Relaxed structures from a DFT study of perovskite SrTiO3; (110) film clamped to the lattice of SrRuO3

They can include metastable forms, forms that only their symmetry keeps from distorting, and reference structures, such as a clean host or a free molecule. Many lattices were held, and may come from another functional. Learned potentials proposed many of the starting structures, and made any amorphous part.

A crystal, started in the perovskite structure (12 O, 4 Sr and 4 Ti atoms), loosely relaxed in PBEsol while clamped as a (110) film:
20
Lattice="3.8939 -0.0042 -3.8996 3.8939 -0.0042 3.9005 0.0124 -7.7918 -0.0009" pbc="T T T"
O 2.11 -7.785 -2.061
O 3.935 -2.055 -2.07
O 5.783 -7.789 -1.88
O 3.941 -5.731 -1.869
O 1.883 -3.889 -1.88
Sr 3.901 -7.74 -0.07
Sr 3.894 -3.845 -0.07
O 1.896 -5.928 -0.022
O 5.99 -5.752 -0.021
O 5.784 -2.036 -0.021
O 2.09 -1.852 -0.021
O 3.942 -5.951 1.83
O 2.104 -3.889 1.84
Ti 1.943 -5.782 1.871
Ti 5.837 -5.787 1.871
Ti 1.937 -1.887 1.871
Ti 5.831 -1.891 1.872
O 3.935 -1.835 2.031
Sr 3.9 -7.741 3.83
Sr 3.895 -3.844 3.831

A crystal, started in the perovskite structure (12 O, 4 Sr and 4 Ti atoms), loosely relaxed in PBEsol while clamped as a (110) film:
20
Lattice="3.8859 3.8941 -0.0008 3.9001 -3.9001 0 0 0 -7.8002" pbc="T T T"
O 2.081 -1.931 -7.711
Sr 3.87 -0.03 -7.744
O 1.837 1.8 -7.711
Sr 3.861 3.866 -7.747
O 3.9 1.96 -5.881
Ti 5.806 -1.972 -5.81
O 5.774 -0.066 -5.845
Ti 5.806 1.93 -5.811
O 2.033 -0.063 -5.677
O 3.907 -2.087 -5.643
Sr 3.869 -0.031 -3.846
O 5.73 1.797 -3.812
O 2.074 1.967 -3.811
Sr 3.863 3.867 -3.845
O 3.907 -1.937 -1.981
Ti 5.813 -1.967 -1.911
O 1.882 -0.063 -1.945
Ti 5.799 1.925 -1.91
O 5.926 -0.066 -1.777
O 3.9 1.81 -1.743

A crystal, started in the perovskite structure (SrTiO3), relaxed in PBEsol while clamped as a (110) film:
{"group": "Cc", "cell": {"a": 9.535, "b": 5.516, "c": 5.496, "beta": 125.11}, "sites": [["O", "4a", 0.0131, 0.4863, 0.0203], ["O", "4a", 0.2498, 0.2237, 0.9932], ["O", "4a", 0.4868, 0.4858, 0.9661], ["Sr", "4a", 0.2435, 0.2499, 0.4977], ["Ti", "4a", 0.4921, 0.2499, 0.2483]]}

A crystal, started in the perovskite structure (SrTiO3), relaxed in r2SCAN+rVV10 while clamped as a (110) film:
{"group": "Cc", "cell": {"a": 9.556, "b": 5.529, "c": 5.5, "beta": 125.09}, "sites": [["O", "4a", 0.0098, 0.4908, 0.014], ["O", "4a", 0.2497, 0.2296, 0.995], ["O", "4a", 0.4894, 0.4907, 0.975], ["Sr", "4a", 0.2441, 0.25, 0.4958], ["Ti", "4a", 0.4923, 0.2498, 0.2458]]}

A crystal, started in the perovskite structure (SrTiO3), relaxed in LDA while clamped as a (110) film:
{"group": "Cc", "cell": {"a": 9.433, "b": 5.465, "c": 5.433, "beta": 124.98}, "sites": [["O", "4a", 0.0058, 0.4773, 0.0257], ["O", "4a", 0.2473, 0.2325, 0.9942], ["O", "4a", 0.489, 0.4772, 0.9632], ["Sr", "4a", 0.2466, 0.2491, 0.4961], ["Ti", "4a", 0.4965, 0.2502, 0.2466]]}
